Relaxed surfaces of Hf5B8Sn2 (P-6m2)

Miller indices refer to the conventional cell with roughly a = 3.2 Å, c = 65.1 Å. A slab's termination, or an adsorbate's site, needn't be the most stable one. Unless it was free, the lattice is the bulk crystal's, which may come from another functional.

A (0001) slab (24 B, 15 Hf and 6 Sn atoms), relaxed in r2SCAN:
45
Lattice="3.1617 0 0 -1.5808 2.7381 0 0 0 77.2099" pbc="T T F"
Sn 0 1.825 7.671
Sn 0 1.825 10.615
Hf 0 0 13.057
B 1.581 0.913 14.74
B 0 1.825 14.756
Hf 0 0 16.492
B 1.581 0.913 18.22
B 0 1.825 18.223
Hf 0 0 19.956
B 1.581 0.913 21.693
B 0 1.825 21.694
Hf 0 0 23.427
B 1.581 0.913 25.168
B 0 1.825 25.164
Hf 0 0 26.844
Sn 0 1.825 29.28
Hf 0 0 31.718
B 1.581 0.913 33.395
B 0 1.825 33.4
Hf 0 0 35.137
B 1.581 0.913 36.869
B 0 1.825 36.869
Hf 0 0 38.605
B 1.581 0.913 40.341
B 0 1.825 40.34
Hf 0 0 42.073
B 1.581 0.913 43.815
B 0 1.825 43.81
Hf 0 0 45.492
Sn 0 1.825 47.929
Hf 0 0 50.365
B 1.581 0.913 52.042
B 0 1.825 52.046
Hf 0 0 53.783
B 1.581 0.913 55.517
B 0 1.825 55.516
Hf 0 0 57.254
B 1.581 0.913 58.99
B 0 1.825 58.987
Hf 0 0 60.718
B 1.581 0.913 62.469
B 0 1.825 62.454
Hf 0 0 64.153
Sn 0 1.825 66.595
Sn 0 1.825 69.538

A (1 0 -1 11) slab (120 B, 75 Hf and 30 Sn atoms), relaxed in r2SCAN with the first 80 atoms held:
225
Lattice="3.1617 0 0 1.5808 71.9613 0 0 0 27.3325" pbc="T T F"
Hf 1.581 18.951 11.441
B 3.162 16.991 11.542
Sn 3.162 56.231 11.537
B 3.162 60.734 11.602
B 3.162 47.808 11.675
Hf 1.581 58.828 11.729
Hf 1.581 45.851 11.778
Sn 3.162 4.652 11.886
B 3.162 43.892 11.88
B 3.162 9.155 11.951
B 1.581 68.19 12.023
Hf 1.581 7.248 12.077
Hf 3.162 66.231 12.126
Hf 3.162 53.253 12.174
B 1.581 64.273 12.228
Sn 1.581 25.077 12.254
B 1.581 51.343 12.299
B 1.581 16.612 12.372
Sn 3.162 31.87 12.369
Hf 3.162 1.673 12.522
Hf 3.162 14.651 12.473
B 1.581 12.692 12.576
B 3.162 71.724 12.647
B 1.581 43.507 12.708
Hf 3.162 41.55 12.811
Hf 1.581 22.049 12.868
B 1.581 39.597 12.915
B 3.162 20.141 12.994
B 3.162 50.965 13.129
B 3.162 63.89 13.057
Hf 1.581 49 13.229
Hf 1.581 61.935 13.16
B 3.162 47.045 13.333
B 3.162 59.975 13.262
B 3.162 12.312 13.405
Hf 1.581 10.355 13.509
Sn 1.581 27.867 13.54
B 1.581 71.346 13.478
B 3.162 8.394 13.61
Hf 3.162 69.382 13.578
Sn 3.162 34.66 13.655
B 3.162 39.202 13.738
B 1.581 67.426 13.681
B 1.581 19.771 13.828
Hf 3.162 17.805 13.927
Hf 1.581 37.306 13.87
B 1.581 15.845 14.029
Sn 1.581 55.085 14.023
B 1.581 59.588 14.089
B 1.581 46.662 14.161
Hf 3.162 57.682 14.215
Hf 3.162 44.705 14.264
Sn 1.581 3.506 14.372
B 1.581 8.009 14.437
B 1.581 42.746 14.367
B 3.162 67.044 14.51
Hf 3.162 6.102 14.563
Hf 1.581 65.085 14.612
Sn 3.162 23.931 14.74
Hf 1.581 52.107 14.661
B 3.162 63.127 14.715
B 3.162 50.197 14.786
B 3.162 15.466 14.859
Sn 1.581 30.724 14.856
Hf 1.581 0.527 15.009
Hf 1.581 13.505 14.96
B 3.162 11.546 15.063
B 1.581 70.578 15.134
B 3.162 42.361 15.194
Hf 1.581 40.404 15.297
Hf 3.162 20.903 15.355
B 3.162 38.451 15.402
B 1.581 18.995 15.48
B 1.581 62.744 15.543
B 1.581 49.819 15.616
Hf 3.162 60.789 15.647
Hf 3.162 47.854 15.716
B 1.581 58.829 15.749
B 1.581 45.899 15.82
B 1.581 11.166 15.892
Hf 3.162 3.766 7.511
Hf 3.162 16.824 7.602
B 1.581 15.06 7.733
Hf 1.581 24.041 7.731
B 1.581 2.11 7.806
Hf 3.162 43.949 7.849
B 1.581 45.701 7.864
B 3.162 22.394 8.129
B 1.581 42.064 8.065
Hf 1.581 64.279 8.206
B 3.162 66.045 8.21
Hf 1.581 51.32 8.268
B 3.162 53.135 8.26
B 3.162 14.589 8.387
Sn 3.162 37.178 8.392
B 3.162 62.38 8.418
B 3.162 1.649 8.499
Sn 1.581 30.357 8.527
B 3.162 49.503 8.493
Hf 1.581 12.642 8.579
Hf 3.162 71.642 8.648
B 3.162 10.801 8.746
B 3.162 41.602 8.686
B 1.581 21.991 8.848
Sn 1.581 57.426 8.786
B 1.581 69.852 8.825
Sn 1.581 5.936 8.938
Hf 1.581 39.754 8.878
Hf 3.162 20.076 9.005
B 1.581 61.911 9.028
B 1.581 18.112 9.055
Sn 3.162 26.181 9.084
B 1.581 49.01 9.136
Hf 3.162 47.002 9.191
Hf 3.162 60.043 9.264
B 1.581 10.314 9.375
B 1.581 45.043 9.456
Hf 1.581 54.367 9.462
Hf 1.581 67.359 9.535
B 3.162 69.359 9.478
Hf 3.162 8.468 9.61
B 3.162 65.394 9.804
B 3.162 17.729 9.874
Sn 1.581 33.027 9.945
B 3.162 52.449 9.857
Hf 1.581 15.799 10.038
Hf 1.581 2.854 10.069
B 3.162 13.821 10.09
B 3.162 0.908 10.156
B 3.162 44.666 10.251
Hf 3.162 23.229 10.383
B 3.162 40.785 10.421
Hf 1.581 42.733 10.379
B 1.581 21.293 10.513
B 1.581 65.022 10.599
Sn 3.162 28.755 10.684
B 1.581 52.106 10.661
Hf 3.162 63.081 10.729
B 1.581 48.179 10.826
Hf 3.162 50.144 10.801
B 1.581 61.119 10.777
B 1.581 13.439 10.911
B 1.581 0.519 10.979
Sn 1.581 35.893 10.992
B 1.581 9.549 11.128
Hf 3.162 11.502 11.067
Hf 1.581 70.531 11.143
B 1.581 40.384 11.232
B 3.162 68.559 11.173
B 3.162 20.908 11.325
Hf 3.162 38.492 11.35
Hf 3.162 9.193 15.941
Hf 1.581 68.228 16.016
B 3.162 70.198 15.975
B 1.581 7.248 16.107
Sn 3.162 26.632 16.08
B 1.581 38.058 16.244
B 3.162 66.284 16.181
B 3.162 18.623 16.308
Hf 3.162 36.134 16.318
Hf 1.581 16.641 16.355
Sn 1.581 33.451 16.367
B 3.162 14.699 16.528
B 3.162 58.433 16.6
Hf 1.581 43.564 16.695
B 3.162 45.518 16.665
Sn 3.162 53.871 16.689
Hf 1.581 56.518 16.661
B 3.162 41.62 16.822
B 3.162 6.851 16.931
Sn 3.162 2.285 17.01
Hf 1.581 4.943 17.008
Hf 3.162 63.941 17.048
B 1.581 65.896 17.002
B 1.581 49.043 17.247
Hf 3.162 50.952 17.165
B 1.581 61.995 17.174
B 1.581 14.313 17.353
Sn 1.581 22.646 17.447
Hf 3.162 12.303 17.466
B 1.581 10.343 17.575
B 1.581 41.241 17.614
Hf 1.581 71.237 17.594
Sn 3.162 29.779 17.744
B 3.162 69.369 17.697
Hf 1.581 19.662 17.894
B 1.581 37.301 17.914
Hf 3.162 39.288 17.876
B 3.162 17.818 17.996
B 3.162 48.658 18.041
B 3.162 61.623 17.971
Hf 1.581 59.651 18.234
B 3.162 9.894 18.26
Hf 1.581 46.685 18.288
B 3.162 57.626 18.28
B 1.581 68.883 18.339
Hf 1.581 8.07 18.447
B 3.162 44.688 18.369
Sn 1.581 25.515 18.499
Hf 3.162 67.061 18.518
B 3.162 6.103 18.641
B 1.581 17.362 18.641
B 3.162 36.799 18.577
B 1.581 65.097 18.725
Hf 3.162 15.589 18.858
Hf 1.581 35.145 18.936
B 1.581 57.106 18.943
Sn 3.162 32.518 19.032
B 1.581 44.204 19.003
B 1.581 13.556 19.093
B 1.581 40.593 19.211
Hf 3.162 42.353 19.218
Hf 3.162 55.432 19.239
B 1.581 5.577 19.29
Sn 1.581 52.663 19.423
B 3.162 64.626 19.355
Sn 1.581 1.176 19.572
Hf 3.162 3.882 19.572
B 3.162 13.352 19.554
B 3.162 47.956 19.632
Hf 1.581 49.612 19.635
B 3.162 60.976 19.565
Hf 1.581 62.738 19.572
Sn 3.162 21.485 19.932
Sn 1.581 28.164 19.907

A (10-17) slab (96 B, 60 Hf and 24 Sn atoms), relaxed in r2SCAN with the first 97 atoms held:
180
Lattice="3.1617 0 0 1.5808 68.1075 0 0 0 29.2986" pbc="T T F"
B 1.581 17.769 11.779
B 3.162 46.992 11.789
B 3.162 66.434 11.784
Hf 1.581 12.262 12.066
Hf 3.162 41.479 12.074
Hf 3.162 60.926 12.071
Sn 3.162 28.82 12.167
Hf 3.162 3.529 12.358
Hf 3.162 22.966 12.352
Hf 1.581 52.194 12.363
B 3.162 10.337 12.453
B 1.581 39.562 12.463
B 1.581 59.002 12.458
B 3.162 17.515 12.656
B 1.581 46.733 12.664
B 1.581 66.178 12.66
B 1.581 1.657 12.761
B 1.581 21.097 12.755
B 3.162 50.322 12.766
Hf 1.581 15.59 13.042
Hf 3.162 64.255 13.047
Sn 3.162 31.839 13.052
Hf 3.162 44.812 13.052
B 1.581 10.076 13.327
B 3.162 39.292 13.335
B 3.162 58.74 13.332
B 3.162 13.667 13.429
B 1.581 42.89 13.439
B 1.581 62.332 13.434
B 3.162 1.405 13.638
B 3.162 20.853 13.635
B 1.581 50.069 13.642
Hf 3.162 8.208 13.731
Hf 1.581 37.436 13.742
Hf 1.581 56.873 13.736
Sn 1.581 5.613 13.921
Sn 1.581 25.102 13.929
Sn 3.162 34.787 13.916
Sn 3.162 54.276 13.925
Hf 1.581 18.923 14.02
Hf 3.162 48.14 14.028
Hf 3.162 67.584 14.023
B 1.581 13.412 14.306
B 3.162 42.63 14.314
B 3.162 62.075 14.31
B 3.162 16.998 14.406
B 1.581 46.221 14.416
B 1.581 65.664 14.411
Hf 3.162 11.492 14.694
Hf 1.581 40.709 14.702
Hf 1.581 60.155 14.698
Sn 1.581 28.05 14.794
Hf 1.581 2.758 14.986
Hf 1.581 22.196 14.979
Hf 3.162 51.423 14.991
B 1.581 9.566 15.08
B 3.162 38.792 15.091
B 3.162 58.231 15.085
B 1.581 16.745 15.283
B 3.162 45.963 15.292
B 3.162 65.407 15.287
B 3.162 0.887 15.388
B 3.162 20.326 15.382
B 1.581 49.552 15.393
Hf 3.162 14.819 15.67
Sn 1.581 31.068 15.679
Hf 1.581 44.042 15.679
Hf 1.581 63.484 15.674
B 3.162 9.306 15.955
B 1.581 38.521 15.963
B 1.581 57.97 15.959
B 1.581 12.897 16.057
B 3.162 42.12 16.067
B 3.162 61.562 16.062
B 1.581 0.635 16.265
B 1.581 20.083 16.262
B 3.162 49.298 16.27
Hf 1.581 7.438 16.358
Hf 3.162 36.665 16.369
Hf 3.162 56.103 16.363
Sn 3.162 4.842 16.548
Sn 1.581 34.016 16.544
Hf 3.162 18.152 16.647
Sn 3.162 24.331 16.557
Sn 1.581 53.505 16.552
Hf 1.581 47.369 16.655
Hf 1.581 66.813 16.651
B 3.162 12.641 16.933
B 1.581 41.859 16.942
B 1.581 61.304 16.937
B 1.581 16.228 17.034
B 3.162 45.451 17.044
B 3.162 64.893 17.039
Hf 1.581 10.721 17.321
Hf 3.162 39.938 17.329
Hf 3.162 59.385 17.326
Sn 3.162 27.279 17.421
B 1.581 2.984 7.811
B 1.581 22.447 7.813
B 3.162 51.65 7.817
B 3.162 2.861 8.302
B 3.162 22.322 8.299
B 1.581 51.527 8.308
Hf 1.581 0.875 8.807
Hf 1.581 20.328 8.795
Hf 3.162 49.539 8.812
B 3.162 18.584 9.272
B 1.581 47.794 9.285
B 1.581 67.239 9.281
Hf 1.581 4.228 9.718
Hf 1.581 23.701 9.717
Hf 3.162 52.893 9.724
B 1.581 18.233 9.982
B 3.162 47.452 9.997
B 3.162 66.892 9.989
B 3.162 2.376 10.12
B 1.581 10.982 10.149
B 3.162 21.833 10.118
B 1.581 51.042 10.125
B 3.162 59.647 10.153
Hf 3.162 16.329 10.445
Hf 1.581 64.99 10.449
Hf 1.581 45.551 10.451
B 3.162 10.821 10.637
B 1.581 59.486 10.641
Sn 3.162 6.44 10.927
B 1.581 14.556 10.89
B 3.162 43.783 10.894
Sn 1.581 55.105 10.933
B 3.162 63.219 10.896
B 1.581 2.137 10.998
B 1.581 21.588 10.99
Sn 3.162 25.919 11.042
B 3.162 50.802 11.004
Hf 1.581 8.933 11.139
Hf 3.162 57.598 11.144
Hf 3.162 0.242 11.446
Hf 3.162 19.689 11.437
Hf 1.581 48.908 11.452
B 3.162 14.207 11.639
B 1.581 43.384 11.607
B 1.581 62.87 11.644
Hf 3.162 2.03 17.572
Hf 3.162 21.447 17.565
Hf 1.581 50.694 17.577
B 3.162 8.814 17.726
B 1.581 38.041 17.742
B 1.581 57.478 17.731
B 3.162 15.865 17.803
B 1.581 45.092 17.815
B 1.581 64.53 17.808
Hf 1.581 14.072 18.264
Hf 3.162 43.299 18.275
Hf 3.162 62.735 18.267
B 1.581 8.552 18.598
Sn 3.162 30.306 18.598
B 3.162 37.764 18.61
B 3.162 57.216 18.603
B 3.162 12.162 18.764
B 1.581 41.38 18.777
B 1.581 60.826 18.769
Hf 3.162 6.678 18.947
Hf 1.581 35.888 18.97
Hf 1.581 55.342 18.951
Sn 1.581 23.413 19.249
Sn 1.581 4.042 19.32
Sn 3.162 52.707 19.325
Sn 3.162 33.266 19.377
B 1.581 11.798 19.484
B 3.162 40.992 19.497
B 3.162 60.463 19.488
Hf 3.162 10.042 19.858
Hf 1.581 39.218 19.942
Hf 1.581 58.707 19.862
Sn 1.581 26.333 20.053
B 3.162 37.295 20.385
B 1.581 36.899 21.112
Sn 1.581 29.731 21.321
Hf 3.162 35.296 21.703
Sn 1.581 32.681 22.098

A (1 0 -1 10) slab (120 B, 75 Hf and 30 Sn atoms), relaxed in r2SCAN with the first 80 atoms held:
225
Lattice="3.1617 0 0 0 70.8589 0 0 0 27.4903" pbc="T T F"
Hf 0 2.388 11.542
B 0 11.757 11.509
Hf 1.581 9.8 11.679
B 0 54.766 11.716
Hf 0 17.208 11.814
Sn 0 50.264 11.809
B 0 7.846 11.85
Hf 1.581 52.866 11.91
B 1.581 62.233 11.876
B 1.581 15.305 12.006
Hf 0 60.279 12.047
B 1.581 34.381 12.082
Sn 1.581 29.839 12.158
B 0 41.85 12.242
B 1.581 58.325 12.217
Hf 1.581 67.691 12.183
Sn 0 23.046 12.281
Hf 0 32.491 12.279
Hf 1.581 39.898 12.414
B 0 65.786 12.375
B 0 37.945 12.585
Hf 0 47.31 12.551
B 1.581 7.495 12.692
B 1.581 45.406 12.742
Hf 0 5.544 12.864
B 0 14.965 12.853
B 1.581 3.587 13.034
Hf 1.581 13.004 13.021
B 0 57.972 13.059
B 0 11.048 13.191
Hf 1.581 56.021 13.231
B 1.581 65.438 13.219
B 1.581 37.589 13.426
B 0 54.066 13.402
Hf 0 63.478 13.387
Sn 0 25.947 13.496
Sn 1.581 19.154 13.619
Hf 0 35.636 13.597
B 0 45.056 13.586
B 1.581 61.527 13.559
B 1.581 33.688 13.771
Hf 1.581 43.097 13.754
B 0 3.231 13.875
B 0 41.147 13.927
B 1.581 10.699 14.035
Sn 0 69.588 13.968
Hf 1.581 1.33 14.068
Hf 0 8.742 14.204
B 1.581 53.708 14.242
Hf 1.581 16.15 14.339
Sn 1.581 49.206 14.334
B 1.581 6.788 14.375
Hf 0 51.808 14.435
B 0 61.175 14.401
B 0 14.247 14.532
B 0 33.323 14.607
Hf 1.581 59.221 14.572
Sn 0 28.781 14.683
B 0 57.267 14.743
Hf 0 66.633 14.709
Sn 1.581 21.988 14.806
Hf 1.581 31.433 14.805
B 1.581 40.792 14.768
Hf 0 38.84 14.939
B 1.581 64.728 14.9
B 1.581 36.887 15.111
Hf 1.581 46.252 15.076
B 0 6.437 15.218
B 0 44.348 15.268
Hf 1.581 4.486 15.39
B 1.581 13.907 15.379
Hf 0 11.946 15.547
B 0 2.529 15.56
B 1.581 56.914 15.585
B 1.581 9.99 15.717
B 0 64.38 15.744
Hf 0 54.963 15.757
B 1.581 53.008 15.927
Hf 1.581 62.42 15.913
B 0 36.531 15.951
Hf 0 49.236 7.474
Hf 0 7.709 7.829
B 1.581 9.468 7.77
B 0 39.858 7.824
B 1.581 47.588 7.823
B 0 16.901 7.886
Hf 1.581 15.09 7.967
B 1.581 5.82 8.107
B 0 59.955 8.139
Hf 1.581 58.191 8.199
B 0 13.294 8.27
Sn 1.581 21.307 8.313
B 1.581 39.675 8.286
Hf 0 65.592 8.342
B 1.581 67.401 8.254
Sn 0 28.355 8.365
B 0 47.145 8.524
B 0 56.301 8.476
Sn 0 0.889 8.563
Hf 0 37.646 8.592
B 1.581 63.79 8.638
B 0 5.374 8.734
Hf 1.581 45.184 8.749
Sn 1.581 51.459 8.813
B 1.581 12.831 8.934
B 1.581 35.858 8.855
Hf 1.581 3.516 9.03
Hf 1.581 18.149 9.049
B 0 43.376 8.995
Hf 0 10.828 9.052
B 1.581 55.861 9.111
Sn 0 31.112 9.303
B 0 63.324 9.298
B 1.581 8.882 9.388
Hf 0 54.014 9.395
Hf 1.581 61.313 9.417
Hf 0 68.68 9.388
B 0 16.286 9.515
B 0 35.423 9.506
B 1.581 42.957 9.697
Sn 1.581 24.092 9.784
Hf 1.581 33.6 9.779
B 0 59.362 9.756
Hf 0 41 9.871
B 1.581 66.793 9.886
B 1.581 38.993 10.049
Hf 1.581 48.406 10.055
B 0 8.54 10.196
B 0 46.46 10.212
B 1.581 15.988 10.337
Hf 1.581 6.602 10.392
B 0 4.645 10.506
B 1.581 12.082 10.646
Hf 0 14.043 10.553
B 1.581 59.022 10.565
B 0 66.486 10.705
Sn 0 20.224 10.833
Sn 1.581 27.115 10.805
Hf 0 57.082 10.76
B 0 38.638 10.888
B 1.581 55.129 10.88
Hf 1.581 64.529 10.92
B 0 62.565 11.013
Hf 1.581 36.704 11.123
B 1.581 46.112 11.052
Sn 1.581 70.677 11.237
B 1.581 4.289 11.336
B 0 34.744 11.26
Hf 0 44.171 11.286
B 1.581 42.22 11.409
Hf 1.581 34.589 16.129
B 1.581 43.997 16.12
B 0 60.469 16.119
Sn 0 18.038 16.241
Hf 0 42.032 16.235
Sn 1.581 24.912 16.277
B 0 32.637 16.315
B 1.581 2.162 16.422
B 1.581 40.101 16.457
Hf 0 0.253 16.554
B 0 9.635 16.572
Hf 1.581 7.681 16.675
Sn 1.581 68.469 16.665
B 0 52.644 16.788
B 0 5.737 16.871
Hf 0 15.065 16.888
Hf 1.581 50.74 16.906
B 1.581 13.16 17.036
Sn 0 48.079 17.014
Hf 0 58.162 17.048
B 1.581 60.115 16.958
B 1.581 32.252 17.133
B 1.581 56.218 17.238
Hf 0 30.357 17.323
B 0 39.742 17.29
Hf 1.581 65.567 17.253
Sn 1.581 27.701 17.425
Hf 1.581 37.766 17.414
B 0 63.661 17.403
B 1.581 5.385 17.678
Sn 0 20.671 17.687
B 0 35.847 17.65
Hf 0 45.102 17.694
B 0 12.804 17.842
B 1.581 43.244 17.871
Hf 0 3.428 18.006
B 0 55.866 18.046
B 1.581 1.414 18.135
Hf 1.581 10.831 18.147
B 1.581 63.304 18.21
B 0 8.845 18.307
Hf 1.581 53.914 18.371
B 1.581 35.491 18.476
B 0 42.776 18.533
B 0 51.908 18.494
Hf 0 61.337 18.535
Hf 0 33.521 18.613
B 1.581 59.339 18.687
B 0 0.916 18.814
Hf 1.581 40.967 18.766
Sn 1.581 16.708 18.937
Sn 0 24.002 18.897
B 1.581 31.624 18.874
B 1.581 8.382 18.957
B 0 39.026 19.018
Hf 0 6.542 19.242
B 1.581 51.4 19.169
Hf 1.581 70.111 19.166
B 1.581 4.785 19.292
B 0 58.874 19.336
B 0 12.115 19.432
Sn 0 67.357 19.438
Hf 1.581 13.732 19.451
Hf 0 49.737 19.509
B 0 31.176 19.558
Sn 1.581 47.04 19.626
Hf 1.581 57.029 19.611
B 1.581 38.582 19.688
B 0 55.267 19.662
B 1.581 62.661 19.827
Hf 0 64.314 19.769
Hf 0 36.822 19.889
Hf 1.581 29.479 19.956
Sn 0 26.855 20.08
Sn 1.581 19.371 20.168

A (10-19) slab (96 B, 60 Hf and 24 Sn atoms), relaxed in r2SCAN with the first 67 atoms held:
180
Lattice="3.1617 0 0 1.5808 69.8466 0 0 0 25.1607" pbc="T T F"
B 3.162 51.792 10.826
B 1.581 44.323 10.936
Hf 1.581 49.84 11.065
B 3.162 67.929 11.058
Hf 1.581 3.548 11.168
B 3.162 21.694 11.182
Hf 3.162 42.379 11.178
B 1.581 60.462 11.169
B 1.581 14.223 11.291
B 3.162 47.897 11.308
Hf 1.581 65.982 11.299
B 3.162 1.652 11.428
Hf 1.581 19.74 11.421
Sn 3.162 32.692 11.427
B 1.581 40.438 11.422
Sn 1.581 55.965 11.424
Hf 3.162 58.57 11.431
Hf 3.162 12.279 11.534
B 3.162 64.036 11.541
B 3.162 17.791 11.661
B 1.581 10.33 11.774
Sn 1.581 25.908 11.796
B 1.581 47.573 12.161
B 1.581 1.334 12.284
B 3.162 40.103 12.271
Hf 1.581 53.041 12.272
Hf 3.162 45.629 12.404
B 1.581 63.714 12.395
B 1.581 17.473 12.517
Sn 3.162 35.566 12.511
Hf 1.581 38.221 12.537
B 3.162 51.144 12.532
Hf 1.581 69.229 12.523
B 3.162 10.004 12.627
Hf 1.581 22.931 12.624
B 1.581 43.683 12.645
Hf 3.162 61.77 12.637
Hf 3.162 15.524 12.757
B 3.162 67.285 12.766
Sn 3.162 5.509 12.883
Hf 1.581 8.111 12.889
B 3.162 21.037 12.885
Sn 1.581 28.783 12.88
B 1.581 59.823 12.878
B 1.581 13.577 12.999
B 1.581 50.826 13.388
B 3.162 43.357 13.498
Hf 3.162 48.873 13.627
B 1.581 66.963 13.62
Hf 3.162 2.582 13.73
B 1.581 20.728 13.744
Hf 1.581 41.412 13.74
B 3.162 59.496 13.731
B 3.162 13.257 13.853
B 1.581 46.931 13.87
Hf 3.162 65.016 13.861
B 1.581 0.686 13.99
Hf 3.162 18.774 13.983
Sn 1.581 31.726 13.989
B 3.162 39.472 13.984
Sn 3.162 54.999 13.986
Hf 1.581 57.604 13.993
Hf 1.581 11.313 14.096
B 1.581 63.07 14.103
B 1.581 16.825 14.223
B 3.162 9.364 14.336
Sn 3.162 24.942 14.358
Sn 3.162 7.447 7.41
Hf 1.581 24.671 7.479
B 3.162 11.859 7.63
Hf 3.162 63.598 7.619
Hf 3.162 17.373 7.741
Hf 1.581 10.16 7.753
Sn 1.581 31.021 7.754
B 1.581 45.429 7.814
B 3.162 22.998 7.88
B 1.581 61.843 7.874
B 3.162 69.021 7.943
B 1.581 15.649 8.003
B 3.162 45.252 8.281
B 1.581 52.636 8.35
B 1.581 68.854 8.426
Hf 3.162 4.419 8.516
Hf 3.162 50.815 8.494
B 3.162 61.412 8.539
B 1.581 22.605 8.594
Hf 1.581 43.229 8.646
Sn 3.162 56.96 8.598
B 3.162 15.206 8.686
Sn 3.162 26.862 8.819
B 1.581 48.978 8.836
Hf 3.162 66.867 8.787
B 1.581 2.743 8.948
Hf 1.581 13.242 8.897
Hf 3.162 20.712 8.924
Hf 1.581 59.576 8.895
Sn 1.581 33.738 8.968
B 3.162 41.445 8.96
B 1.581 64.958 8.99
B 1.581 18.752 9.105
B 3.162 11.296 9.276
B 3.162 48.586 9.543
Hf 3.162 53.949 9.462
B 1.581 41.034 9.637
B 3.162 2.35 9.685
Sn 1.581 36.67 9.743
Hf 1.581 46.638 9.818
B 3.162 64.627 9.828
Hf 1.581 0.383 9.936
B 3.162 18.417 9.945
Hf 3.162 39.218 10
B 1.581 52.067 9.998
B 1.581 10.96 10.086
Hf 3.162 23.912 10.096
Sn 3.162 29.671 10.086
B 3.162 44.638 10.069
Hf 1.581 62.732 10.13
Sn 1.581 6.493 10.161
B 1.581 68.241 10.199
Hf 3.162 9.071 10.314
Hf 1.581 16.504 10.25
B 1.581 22.009 10.329
B 3.162 60.781 10.329
B 3.162 14.539 10.426
B 3.162 46.608 14.732
B 3.162 0.36 14.821
B 1.581 39.12 14.824
Hf 3.162 52.098 14.849
Hf 1.581 44.644 14.91
B 3.162 62.751 14.961
Hf 3.162 68.265 15.034
B 1.581 9.061 15.146
B 3.162 16.51 15.09
Hf 3.162 37.238 15.071
B 1.581 50.188 15.069
Hf 3.162 21.931 15.21
B 3.162 42.729 15.218
Hf 1.581 60.754 15.228
Hf 1.581 14.509 15.34
Sn 1.581 34.577 15.253
B 1.581 66.367 15.331
Sn 3.162 27.818 15.447
B 1.581 20.087 15.507
B 3.162 58.794 15.488
Hf 3.162 7.197 15.64
B 3.162 12.566 15.625
Sn 1.581 4.45 15.815
B 3.162 49.853 15.887
B 1.581 42.394 16.051
Hf 1.581 1.532 16.243
B 3.162 19.676 16.196
Hf 3.162 40.425 16.25
B 1.581 58.352 16.215
B 3.162 66.038 16.171
B 1.581 12.176 16.322
Hf 1.581 47.902 16.256
Hf 1.581 64.125 16.37
Hf 1.581 17.91 16.515
B 3.162 45.933 16.471
Sn 3.162 30.882 16.62
B 1.581 38.544 16.582
Hf 3.162 56.655 16.568
B 1.581 69.58 16.647
Hf 3.162 10.32 16.666
B 3.162 62.137 16.737
B 1.581 8.526 16.805
B 3.162 15.886 16.876
Sn 1.581 53.949 16.907
Sn 1.581 23.993 16.989
B 1.581 45.494 17.157
B 1.581 61.977 17.223
B 1.581 15.707 17.345
B 3.162 38.111 17.283
B 3.162 69.152 17.302
Hf 3.162 43.771 17.421
Hf 1.581 50.92 17.413
B 3.162 49.267 17.523
Hf 1.581 67.381 17.541
Hf 1.581 36.442 17.732
Sn 3.162 33.775 17.881
